Relaxed structures: I-42d CuAlS2(101) on P63mc AlN(10-10)

3 cells of CuAlS2(101) on 6 of AlN(10-10), with [11-1] along [1-210]; the film is strained by +3.4% and −3.4% in the plane and −0.2% along its normal. The learned potential PET-MAD placed the film on the substrate, for up to three pairs of terminations. DFT then relaxed up to 6 Å on each side of the interface, with the rest of the substrate held and the rest of the film rigid, and the same atoms of each slab alone.

The interface (108 Al, 24 Cu, 84 N and 48 S atoms), relaxed in r2SCAN+rVV10:
264
Lattice="6.2031 0 0 0 14.9154 0 0 0 50.4" pbc="T T F"
N 3.1 3.088 7.093
N 6.202 3.088 7.093
N 3.1 8.06 7.093
N 6.202 8.06 7.093
N 3.1 13.032 7.093
N 6.202 13.032 7.093
Al 3.099 4.838 7.29
Al 6.2 4.838 7.29
Al 3.099 9.81 7.29
Al 6.2 9.81 7.29
Al 3.099 14.782 7.29
Al 6.2 14.782 7.29
N 1.548 0.605 7.923
N 4.65 0.605 7.923
Al 1.55 2.504 7.86
Al 4.652 2.504 7.86
N 1.548 5.576 7.923
N 4.65 5.576 7.923
Al 1.55 7.476 7.86
Al 4.652 7.476 7.86
N 1.548 10.548 7.923
N 4.65 10.548 7.923
Al 1.55 12.448 7.86
Al 4.652 12.448 7.86
N 1.55 3.065 9.733
N 4.651 3.065 9.733
N 1.55 8.037 9.733
N 4.651 8.037 9.733
N 1.55 13.008 9.733
N 4.651 13.008 9.733
Al 1.55 4.949 9.769
Al 4.651 4.949 9.769
Al 1.55 9.921 9.769
Al 4.651 9.921 9.769
Al 1.55 14.893 9.769
Al 4.651 14.893 9.769
N 3.1 0.586 10.619
N 6.202 0.586 10.619
Al 3.101 2.49 10.615
Al 6.202 2.49 10.615
N 3.1 5.558 10.619
N 6.202 5.558 10.619
Al 3.101 7.461 10.615
Al 6.202 7.461 10.615
N 3.1 10.53 10.619
N 6.202 10.53 10.619
Al 3.101 12.433 10.615
Al 6.202 12.433 10.615
N 0 3.066 12.414
N 3.102 3.066 12.414
Al 0 4.963 12.414
Al 3.102 4.963 12.414
N 0 8.038 12.414
N 3.102 8.038 12.414
Al 0 9.935 12.414
Al 3.102 9.935 12.414
N 0 13.01 12.414
N 3.102 13.01 12.414
Al 0 14.907 12.414
Al 3.102 14.907 12.414
N 1.551 0.58 13.309
N 4.652 0.58 13.309
Al 1.551 2.478 13.309
Al 4.652 2.478 13.309
N 1.551 5.552 13.309
N 4.652 5.552 13.309
Al 1.551 7.449 13.309
Al 4.652 7.449 13.309
N 1.551 10.524 13.309
N 4.652 10.524 13.309
Al 1.551 12.421 13.309
Al 4.652 12.421 13.309
N 1.551 3.066 15.1
N 4.652 3.066 15.1
Al 1.551 4.963 15.1
Al 4.652 4.963 15.1
N 1.551 8.038 15.1
N 4.652 8.038 15.1
Al 1.551 9.935 15.1
Al 4.652 9.935 15.1
N 1.551 13.01 15.1
N 4.652 13.01 15.1
Al 1.551 14.907 15.1
Al 4.652 14.907 15.1
N 0 0.58 15.995
N 3.102 0.58 15.995
Al 0 2.478 15.995
Al 3.102 2.478 15.995
N 0 5.552 15.995
N 3.102 5.552 15.995
Al 0 7.449 15.995
Al 3.102 7.449 15.995
N 0 10.524 15.995
N 3.102 10.524 15.995
Al 0 12.421 15.995
Al 3.102 12.421 15.995
N 0 3.066 17.786
N 3.102 3.066 17.786
Al 0 4.963 17.786
Al 3.102 4.963 17.786
N 0 8.038 17.786
N 3.102 8.038 17.786
Al 0 9.935 17.786
Al 3.102 9.935 17.786
N 0 13.01 17.786
N 3.102 13.01 17.786
Al 0 14.907 17.786
Al 3.102 14.907 17.786
N 1.551 0.58 18.681
N 4.652 0.58 18.681
Al 1.551 2.478 18.681
Al 4.652 2.478 18.681
N 1.551 5.552 18.681
N 4.652 5.552 18.681
Al 1.551 7.449 18.681
Al 4.652 7.449 18.681
N 1.551 10.524 18.681
N 4.652 10.524 18.681
Al 1.551 12.421 18.681
Al 4.652 12.421 18.681
Al 1.535 4.957 20.449
N 1.506 3.061 20.454
N 4.636 3.073 20.483
Al 4.644 4.981 20.49
N 4.652 8.023 20.473
N 1.546 8.054 20.479
Al 4.672 9.923 20.455
Al 1.577 9.954 20.492
N 1.591 13.006 20.483
N 4.686 13.022 20.476
Al 1.529 14.904 20.482
Al 4.682 14.912 20.485
N 3.096 0.602 21.302
Al 3.056 2.493 21.316
N 3.054 5.564 21.336
N 6.192 10.537 21.332
Al 6.179 2.468 21.382
N 0.027 5.541 21.361
Al 6.2 7.435 21.358
Al 3.092 7.455 21.362
N 3.17 10.509 21.379
Al 0.04 12.433 21.374
Al 3.15 12.398 21.373
N 0.007 0.574 21.483
Al 3.123 0.021 23.037
N 2.942 3.102 23.084
Al 3.063 4.998 23.138
Al 0.075 9.961 23.115
N 6.162 3.055 23.203
Al 6.179 4.972 23.178
N 3.084 8.045 23.185
N 6.169 8.054 23.157
Al 3.139 9.944 23.226
N 0.081 13.046 23.169
N 3.233 13.047 23.18
Al 6.188 0.003 23.413
N 4.628 5.565 23.808
N 1.59 10.639 23.781
Al 4.621 7.318 23.942
Al 1.49 2.361 24.012
Al 4.51 2.594 23.971
Al 1.511 7.493 24.035
Al 1.656 12.384 23.994
N 4.492 0.744 24.093
Al 4.778 12.389 24.052
N 1.718 0.531 24.21
N 1.516 5.581 24.199
N 4.768 10.492 24.23
Al 3.292 0.116 25.587
S 3.701 3.782 25.828
Al 1.678 4.827 25.903
S 1.279 8.853 25.865
Al 5.352 9.796 25.891
S 5.182 13.668 25.884
S 0.622 2.789 26.434
S 4.478 7.699 26.424
S 2.245 12.79 26.358
Al 2.449 7.936 27.435
Al 0.291 12.872 27.413
Al 4.762 2.854 27.466
S 3.578 0.972 27.751
S 1.53 5.939 27.855
S 5.488 10.908 27.863
Cu 3.301 11.623 28.115
Cu 5.539 6.558 28.207
Cu 1.453 1.625 28.262
S 4.674 4.486 29.012
S 2.514 9.504 29.025
S 0.457 14.478 28.992
Cu 0.342 9.899 29.631
Cu 4.49 14.866 29.615
Cu 2.519 4.907 29.654
S 5.56 7.895 30.131
S 3.484 12.88 30.126
S 1.456 2.952 30.155
Al 1.411 13.452 30.747
Al 5.577 3.488 30.788
Al 3.485 8.474 30.762
S 4.542 1.534 31.324
S 2.475 6.506 31.324
S 0.407 11.477 31.324
Al 2.429 1.973 31.931
Al 0.362 6.944 31.931
Al 4.497 11.916 31.931
S 1.431 0.007 32.461
S 5.566 4.978 32.461
S 3.498 9.95 32.461
Cu 5.495 0.478 33.132
Cu 3.428 5.45 33.132
Cu 1.36 10.421 33.132
S 2.44 3.436 33.663
S 0.372 8.408 33.663
S 4.508 13.38 33.663
Cu 0.312 3.978 34.303
Cu 4.448 8.95 34.303
Cu 2.38 13.922 34.303
S 5.537 1.969 34.874
S 3.47 6.941 34.874
S 1.402 11.913 34.874
Al 3.434 2.484 35.45
Al 1.366 7.455 35.45
Al 5.501 12.427 35.45
S 2.441 0.523 36.024
S 0.373 5.495 36.024
S 4.508 10.467 36.024
Al 0.327 0.962 36.631
Al 4.463 5.934 36.631
Al 2.395 10.906 36.631
S 3.464 3.968 37.162
S 1.396 8.939 37.162
S 5.532 13.911 37.162
Cu 1.326 4.439 37.833
Cu 5.461 9.411 37.833
Cu 3.393 14.382 37.833
S 0.338 2.425 38.364
S 4.473 7.397 38.364
S 2.406 12.369 38.364
Cu 4.411 2.963 39.016
Cu 2.343 7.935 39.016
Cu 0.275 12.906 39.016
S 3.426 0.958 39.563
S 1.358 5.93 39.563
S 5.494 10.902 39.563
Al 1.323 1.46 40.144
Al 5.458 6.432 40.144
Al 3.391 11.404 40.144
S 4.4 4.497 40.716
S 2.332 9.469 40.716
S 0.265 14.441 40.716
Al 4.374 0.035 41.428
Al 2.306 5.006 41.428
Al 0.238 9.978 41.428
S 1.171 3.029 41.796
S 5.306 8.001 41.796
S 3.239 12.972 41.796
Cu 5.126 2.903 42.125
Cu 3.058 7.875 42.125
Cu 0.991 12.846 42.125
Cu 2.789 2.059 42.751
Cu 0.721 7.031 42.751
Cu 4.857 12.003 42.751
S 4.576 1.12 43.354
S 2.508 6.092 43.354
S 0.44 11.063 43.354

The strained slab of I-42d CuAlS2(101) alone (24 Al, 24 Cu and 48 S atoms), relaxed in r2SCAN+rVV10:
96
Lattice="6.2031 0 0 0 14.9154 0 0 0 32" pbc="T T F"
S 3.636 4.084 7.046
S 1.567 9.055 7.047
S 5.703 14.027 7.047
S 0.514 2.538 8.083
S 4.649 7.509 8.083
S 2.581 12.481 8.083
Al 1.819 4.3 8.173
Al 5.954 9.272 8.173
Al 3.886 14.244 8.173
Al 4.659 3.072 8.714
Al 2.592 8.043 8.715
Al 0.524 13.015 8.715
S 3.549 1.146 9.382
S 1.481 6.118 9.382
S 5.617 11.09 9.382
Cu 1.369 1.555 9.978
Cu 5.505 6.527 9.978
Cu 3.437 11.499 9.978
S 4.613 4.467 10.532
S 2.545 9.438 10.531
S 0.478 14.41 10.532
Cu 4.532 0.034 11.123
Cu 2.464 5.006 11.123
Cu 0.396 9.978 11.123
S 1.463 3.009 11.758
S 5.598 7.981 11.758
S 3.53 12.953 11.758
Al 5.554 3.502 12.328
Al 3.486 8.473 12.328
Al 1.418 13.445 12.328
S 4.559 1.536 12.901
S 2.491 6.508 12.901
S 0.424 11.48 12.901
Al 2.446 1.975 13.508
Al 0.378 6.947 13.508
Al 4.514 11.919 13.508
S 1.447 0.009 14.038
S 5.583 4.981 14.038
S 3.515 9.953 14.038
Cu 5.512 0.48 14.709
Cu 3.444 5.452 14.709
Cu 1.377 10.424 14.709
S 2.457 3.438 15.24
S 0.389 8.41 15.24
S 4.524 13.382 15.24
Cu 0.329 3.981 15.881
Cu 4.464 8.952 15.881
Cu 2.397 13.924 15.881
S 5.554 1.972 16.452
S 3.486 6.944 16.452
S 1.419 11.915 16.452
Al 3.45 2.486 17.027
Al 1.383 7.458 17.027
Al 5.518 12.43 17.027
S 2.457 0.526 17.601
S 0.39 5.497 17.601
S 4.525 10.469 17.601
Al 0.344 0.964 18.208
Al 4.479 5.936 18.208
Al 2.412 10.908 18.208
S 3.481 3.97 18.739
S 1.413 8.942 18.739
S 5.549 13.914 18.739
Cu 1.342 4.441 19.41
Cu 5.478 9.413 19.41
Cu 3.41 14.385 19.41
S 0.355 2.428 19.941
S 4.49 7.399 19.941
S 2.422 12.371 19.941
Cu 4.427 2.965 20.593
Cu 2.36 7.937 20.593
Cu 0.292 12.909 20.593
S 3.443 0.961 21.14
S 1.375 5.932 21.14
S 5.51 10.904 21.14
Al 1.34 1.463 21.721
Al 5.475 6.434 21.721
Al 3.407 11.406 21.721
S 4.417 4.5 22.293
S 2.349 9.472 22.293
S 0.281 14.444 22.293
Al 4.39 0.037 23.005
Al 2.323 5.009 23.005
Al 0.255 9.981 23.005
S 1.188 3.031 23.373
S 5.323 8.003 23.373
S 3.255 12.975 23.373
Cu 5.143 2.905 23.702
Cu 3.075 7.877 23.702
Cu 1.007 12.849 23.702
Cu 2.806 2.062 24.328
Cu 0.738 7.034 24.328
Cu 4.874 12.005 24.328
S 4.592 1.122 24.931
S 2.525 6.094 24.931
S 0.457 11.066 24.931

The interface (108 Al, 24 Cu, 84 N and 48 S atoms), relaxed in r2SCAN+rVV10:
264
Lattice="6.2031 0 0 0 14.9154 0 0 0 50.4" pbc="T T F"
N 3.1 3.088 6.972
N 6.202 3.088 6.972
N 3.1 8.06 6.972
N 6.202 8.06 6.972
N 3.1 13.032 6.972
N 6.202 13.032 6.972
Al 3.099 4.838 7.168
Al 6.2 4.838 7.168
Al 3.099 9.81 7.168
Al 6.2 9.81 7.168
Al 3.099 14.782 7.168
Al 6.2 14.782 7.168
Al 1.55 2.504 7.738
Al 4.652 2.504 7.738
Al 1.55 7.476 7.738
Al 4.652 7.476 7.738
Al 1.55 12.448 7.738
Al 4.652 12.448 7.738
N 1.548 0.605 7.801
N 4.65 0.605 7.801
N 1.548 5.576 7.801
N 4.65 5.576 7.801
N 1.548 10.548 7.801
N 4.65 10.548 7.801
N 1.55 3.065 9.611
N 4.651 3.065 9.611
Al 1.55 4.949 9.647
Al 4.651 4.949 9.647
N 1.55 8.037 9.611
N 4.651 8.037 9.611
Al 1.55 9.921 9.647
Al 4.651 9.921 9.647
N 1.55 13.008 9.611
N 4.651 13.008 9.611
Al 1.55 14.893 9.647
Al 4.651 14.893 9.647
N 3.1 0.586 10.498
N 6.202 0.586 10.498
Al 3.101 2.49 10.494
Al 6.202 2.49 10.494
N 3.1 5.558 10.498
N 6.202 5.558 10.498
Al 3.101 7.461 10.494
Al 6.202 7.461 10.494
N 3.1 10.53 10.498
N 6.202 10.53 10.498
Al 3.101 12.433 10.494
Al 6.202 12.433 10.494
N 0 3.066 12.292
N 3.102 3.066 12.292
Al 0 4.963 12.292
Al 3.102 4.963 12.292
N 0 8.038 12.292
N 3.102 8.038 12.292
Al 0 9.935 12.292
Al 3.102 9.935 12.292
N 0 13.01 12.292
N 3.102 13.01 12.292
Al 0 14.907 12.292
Al 3.102 14.907 12.292
N 1.551 0.58 13.187
N 4.652 0.58 13.187
Al 1.551 2.478 13.187
Al 4.652 2.478 13.187
N 1.551 5.552 13.187
N 4.652 5.552 13.187
Al 1.551 7.449 13.187
Al 4.652 7.449 13.187
N 1.551 10.524 13.187
N 4.652 10.524 13.187
Al 1.551 12.421 13.187
Al 4.652 12.421 13.187
N 1.551 3.066 14.978
N 4.652 3.066 14.978
Al 1.551 4.963 14.978
Al 4.652 4.963 14.978
N 1.551 8.038 14.978
N 4.652 8.038 14.978
Al 1.551 9.935 14.978
Al 4.652 9.935 14.978
N 1.551 13.01 14.978
N 4.652 13.01 14.978
Al 1.551 14.907 14.978
Al 4.652 14.907 14.978
N 0 0.58 15.873
N 3.102 0.58 15.873
Al 0 2.478 15.873
Al 3.102 2.478 15.873
N 0 5.552 15.873
N 3.102 5.552 15.873
Al 0 7.449 15.873
Al 3.102 7.449 15.873
N 0 10.524 15.873
N 3.102 10.524 15.873
Al 0 12.421 15.873
Al 3.102 12.421 15.873
N 0 3.066 17.664
N 3.102 3.066 17.664
Al 0 4.963 17.664
Al 3.102 4.963 17.664
N 0 8.038 17.664
N 3.102 8.038 17.664
Al 0 9.935 17.664
Al 3.102 9.935 17.664
N 0 13.01 17.664
N 3.102 13.01 17.664
Al 0 14.907 17.664
Al 3.102 14.907 17.664
N 1.551 0.58 18.56
N 4.652 0.58 18.56
Al 1.551 2.478 18.56
Al 4.652 2.478 18.56
N 1.551 5.552 18.56
N 4.652 5.552 18.56
Al 1.551 7.449 18.56
Al 4.652 7.449 18.56
N 1.551 10.524 18.56
N 4.652 10.524 18.56
Al 1.551 12.421 18.56
Al 4.652 12.421 18.56
N 4.663 3.069 20.345
Al 1.544 9.926 20.346
Al 4.657 14.903 20.344
Al 1.558 0.006 20.36
N 1.569 3.057 20.363
Al 1.563 4.967 20.358
Al 4.659 4.971 20.354
N 1.538 8.033 20.352
N 4.656 8.039 20.358
Al 4.648 9.937 20.361
N 1.548 13.023 20.353
N 4.648 13.003 20.362
N 6.194 0.578 21.238
Al 0.001 2.472 21.218
Al 3.133 2.479 21.243
N 3.113 5.531 21.249
N 0.008 5.556 21.223
Al 3.097 7.421 21.211
N 3.082 10.537 21.23
Al 0.008 12.402 21.225
Al 3.084 12.418 21.237
N 3.127 0.578 21.253
Al 6.198 7.444 21.269
N 0.006 10.511 21.257
N 0 3.087 23.011
Al 0.023 5.001 23.04
N 3.07 8.06 22.964
Al 3.056 9.936 23.026
N 0 13.018 23.029
Al 6.196 14.905 23.042
N 3.168 3.079 23.081
Al 3.119 4.991 23.112
N 0 8.052 23.132
Al 0.015 9.931 23.088
N 3.078 13.023 23.078
Al 3.133 14.913 23.068
N 1.556 0.654 23.742
Al 1.567 2.457 23.712
Al 4.652 12.336 23.731
N 4.681 5.628 23.847
Al 1.59 7.34 23.847
N 4.632 10.543 23.791
Al 4.709 2.428 23.922
N 1.555 5.544 23.889
Al 4.577 7.444 23.894
N 4.675 0.565 23.976
N 1.543 10.545 23.954
Al 1.522 12.389 23.954
Cu 1.681 0.609 25.639
Cu 5.513 5.551 25.629
Cu 4.203 10.394 25.677
Cu 4.925 0.137 25.842
Cu 1.557 9.958 25.831
S 3.284 8.214 25.869
S 5.158 3.34 26.02
S 1.09 13.333 26.004
Cu 3.261 3.726 27.089
S 0.04 6.913 27.17
S 4.213 11.956 27.208
S 1.995 1.922 27.313
Al 4.133 7.363 27.736
Al 2.053 12.29 27.7
Al 6.046 2.358 27.799
S 5.082 0.328 28.119
S 1.058 10.277 28.075
S 3.053 5.464 28.384
Al 5.164 10.745 28.824
Al 3.021 0.734 28.938
Al 0.91 5.822 28.904
S 6.158 3.838 29.489
S 4.127 8.829 29.454
S 1.998 13.725 29.466
Cu 1.95 9.289 29.989
Cu 6.038 14.226 30.02
Cu 3.996 4.256 30.081
S 3.058 2.233 30.63
S 0.989 7.266 30.646
S 5.139 12.173 30.607
Cu 0.911 2.778 31.261
Cu 5.047 7.75 31.261
Cu 2.979 12.722 31.261
S 6.136 0.77 31.832
S 4.069 5.741 31.832
S 2.001 10.713 31.832
Al 4.033 1.284 32.408
Al 1.965 6.255 32.408
Al 6.101 11.227 32.408
S 0.972 4.295 32.982
S 5.107 9.267 32.982
S 3.04 14.239 32.982
Al 5.062 4.734 33.589
Al 2.994 9.706 33.589
Al 0.926 14.678 33.589
S 4.063 2.768 34.12
S 1.995 7.74 34.12
S 6.131 12.711 34.12
Cu 1.925 3.239 34.791
Cu 6.06 8.211 34.791
Cu 3.992 13.183 34.791
S 0.937 1.225 35.322
S 5.072 6.197 35.322
S 3.005 11.169 35.322
Cu 5.013 1.767 35.962
Cu 2.945 6.739 35.962
Cu 0.877 11.711 35.962
S 1.967 4.731 36.533
S 6.102 9.702 36.533
S 4.035 14.674 36.533
Al 1.931 0.273 37.109
Al 6.066 5.245 37.109
Al 3.999 10.217 37.109
S 5.073 3.284 37.683
S 3.005 8.256 37.683
S 0.938 13.228 37.683
Al 2.96 3.723 38.29
Al 0.892 8.695 38.29
Al 5.028 13.667 38.29
S 1.947 1.764 38.811
S 6.082 6.736 38.811
S 4.015 11.708 38.811
Cu 6.02 2.176 39.562
Cu 3.953 7.148 39.562
Cu 1.885 12.12 39.562
S 4.971 0.193 40.025
S 2.903 5.165 40.025
S 0.835 10.137 40.025
Cu 2.836 0.881 40.737
Cu 0.768 5.853 40.737
Cu 4.904 10.825 40.737
S 5.989 3.796 41.169
S 3.921 8.767 41.169
S 1.853 13.739 41.169
Al 3.848 4.197 41.87
Al 1.78 9.168 41.87
Al 5.915 14.14 41.87
Al 0.811 2.192 42.301
Al 4.947 7.164 42.301
Al 2.879 12.136 42.301
S 2.977 2.25 42.555
S 0.909 7.221 42.555
S 5.045 12.193 42.555
S 5.971 0.72 43.48
S 3.904 5.692 43.48
S 1.836 10.664 43.48

The strained slab of I-42d CuAlS2(101) alone (24 Al, 24 Cu and 48 S atoms), relaxed in r2SCAN+rVV10:
96
Lattice="6.2031 0 0 0 14.9154 0 0 0 32" pbc="T T F"
S 5.277 3.023 7.087
S 3.209 7.995 7.087
S 1.142 12.967 7.087
Cu 1.707 0.017 7.644
Cu 5.843 4.989 7.645
Cu 3.775 9.961 7.644
Cu 3.569 3.703 8.337
Cu 1.501 8.675 8.336
Cu 5.637 13.647 8.336
S 2.121 1.894 8.6
S 0.053 6.866 8.6
S 4.188 11.838 8.6
Al 6.137 2.377 9.027
Al 4.069 7.349 9.027
Al 2.001 12.321 9.027
S 5.173 0.398 9.716
S 3.106 5.37 9.716
S 1.038 10.341 9.716
Al 3.042 0.76 10.338
Al 0.974 5.732 10.338
Al 5.11 10.703 10.338
S 0.002 3.758 10.858
S 4.138 8.73 10.858
S 2.07 13.702 10.858
Cu 4.056 4.239 11.486
Cu 1.988 9.21 11.486
Cu 6.124 14.182 11.486
S 3.073 2.226 12.063
S 1.005 7.198 12.063
S 5.141 12.17 12.063
Cu 0.926 2.747 12.694
Cu 5.062 7.719 12.694
Cu 2.994 12.69 12.694
S 6.152 0.738 13.265
S 4.084 5.71 13.265
S 2.016 10.682 13.265
Al 4.048 1.252 13.841
Al 1.98 6.224 13.841
Al 6.116 11.196 13.841
S 0.987 4.264 14.415
S 5.122 9.235 14.415
S 3.055 14.207 14.415
Al 5.077 4.703 15.022
Al 3.009 9.674 15.022
Al 0.941 14.646 15.022
S 4.078 2.736 15.553
S 2.01 7.708 15.553
S 6.146 12.68 15.553
Cu 1.94 3.208 16.224
Cu 6.075 8.18 16.224
Cu 4.008 13.151 16.224
S 0.952 1.194 16.755
S 5.088 6.166 16.755
S 3.02 11.137 16.755
Cu 5.028 1.736 17.395
Cu 2.96 6.708 17.395
Cu 0.892 11.68 17.395
S 1.982 4.699 17.966
S 6.117 9.671 17.966
S 4.05 14.643 17.966
Al 1.946 0.241 18.541
Al 6.081 5.213 18.541
Al 4.014 10.185 18.541
S 5.088 3.253 19.116
S 3.02 8.225 19.116
S 0.953 13.196 19.116
Al 2.975 3.692 19.723
Al 0.907 8.664 19.723
Al 5.043 13.635 19.723
S 1.962 1.733 20.244
S 6.098 6.705 20.244
S 4.03 11.676 20.244
Cu 6.036 2.145 20.995
Cu 3.968 7.117 20.995
Cu 1.9 12.088 20.995
S 4.986 0.162 21.458
S 2.918 5.133 21.458
S 0.851 10.105 21.458
Cu 2.851 0.85 22.17
Cu 0.783 5.822 22.17
Cu 4.919 10.794 22.17
S 6.004 3.764 22.602
S 3.936 8.736 22.602
S 1.868 13.708 22.602
Al 3.863 4.165 23.303
Al 1.795 9.137 23.303
Al 5.93 14.109 23.303
Al 0.826 2.161 23.734
Al 4.962 7.133 23.734
Al 2.894 12.105 23.734
S 2.992 2.218 23.988
S 0.924 7.19 23.988
S 5.06 12.162 23.988
S 5.987 0.689 24.913
S 3.919 5.66 24.913
S 1.851 10.632 24.913
